Relaxed crystal structures

HgF (I4/mmm), relaxed in rev-vdW-DF2:
{"group": "I4/mmm", "cell": {"a": 3.727, "c": 10.964}, "sites": [["Hg", "4e", 0, 0, 0.1163], ["F", "4e", 0, 0, 0.3132]]}

Hg3GeF6 (R-3), relaxed in rev-vdW-DF2:
{"group": "R-3", "cell": {"a": 7.138, "c": 11.766}, "sites": [["Ge", "3a", 0, 0, 0], ["Hg", "3b", 0, 0, 0.5], ["Hg", "6c", 0, 0, 0.278], ["F", "18f", 0.1959, -0.0189, 0.0925]]}

Hg3GeF6 (Cmmm), relaxed in rev-vdW-DF2:
{"group": "Cmmm", "cell": {"a": 11.736, "b": 6.311, "c": 5.284}, "sites": [["Hg", "2a", 0, 0, 0], ["Hg", "4g", 0.222, 0, 0], ["Ge", "2c", 0.5, 0, 0.5], ["F", "8o", 0.3889, 0, 0.255], ["F", "4j", 0, 0.2155, 0.5]]}

Hg3GeF6 (C2/m), relaxed in rev-vdW-DF2:
{"group": "C2/m", "cell": {"a": 11.372, "b": 6.222, "c": 5.237, "beta": 95.28}, "sites": [["Hg", "2a", 0, 0, 0], ["Hg", "4i", 0.2234, 0, 0.1575], ["Ge", "2d", 0, 0.5, 0.5], ["F", "4h", 0, 0.2118, 0.5], ["F", "4i", 0.3516, 0, 0.6138], ["F", "4i", 0.4258, 0, 0.1701]]}

Hg3GeF6 (P2/m), relaxed in rev-vdW-DF2:
{"group": "P2/m", "cell": {"a": 6.245, "b": 5.322, "c": 6.451, "beta": 120.19}, "sites": [["Hg", "1g", 0.5, 0, 0.5], ["Hg", "2m", 0.0129, 0, 0.2795], ["Ge", "1e", 0.5, 0.5, 0], ["F", "4o", 0.3117, 0.2562, 0.0358], ["F", "2n", 0.7074, 0.5, 0.3189]]}

Hg3SiF6 (P2/m), relaxed in rev-vdW-DF2:
{"group": "P2/m", "cell": {"a": 6.119, "b": 5.152, "c": 6.535, "beta": 120.63}, "sites": [["Hg", "1g", 0.5, 0, 0.5], ["Hg", "2m", 0.0005, 0, 0.2734], ["Si", "1e", 0.5, 0.5, 0], ["F", "4o", 0.3307, 0.2636, 0.0478], ["F", "2n", 0.7189, 0.5, 0.2936]]}

Hg3SiF6 (P2/m), relaxed in r2SCAN+rVV10:
{"group": "P2/m", "cell": {"a": 5.968, "b": 5.061, "c": 6.421, "beta": 119.85}, "sites": [["Hg", "1g", 0.5, 0, 0.5], ["Hg", "2m", -0.0027, 0, 0.2722], ["Si", "1e", 0.5, 0.5, 0], ["F", "4o", 0.3309, 0.2622, 0.0515], ["F", "2n", 0.7227, 0.5, 0.2924]]}

Hg3SiF6 (C2/m), relaxed in rev-vdW-DF2:
{"group": "C2/m", "cell": {"a": 10.344, "b": 6.007, "c": 5.367, "beta": 94.95}, "sites": [["Hg", "2a", 0, 0, 0], ["Hg", "4i", 0.2217, 0, 0.8035], ["Si", "2d", 0, 0.5, 0.5], ["F", "4i", 0.4124, 0, 0.22], ["F", "8j", 0.1015, 0.2974, 0.3939]]}

Hg4ScF5 (Cmmm), relaxed in rev-vdW-DF2:
{"group": "Cmmm", "cell": {"a": 6.758, "b": 14.141, "c": 4.067}, "sites": [["Hg", "4i", 0, 0.0926, 0], ["Hg", "4i", 0, 0.2828, 0], ["Sc", "2c", 0.5, 0, 0.5], ["F", "2b", 0.5, 0, 0], ["F", "8q", 0.2039, 0.396, 0.5]]}
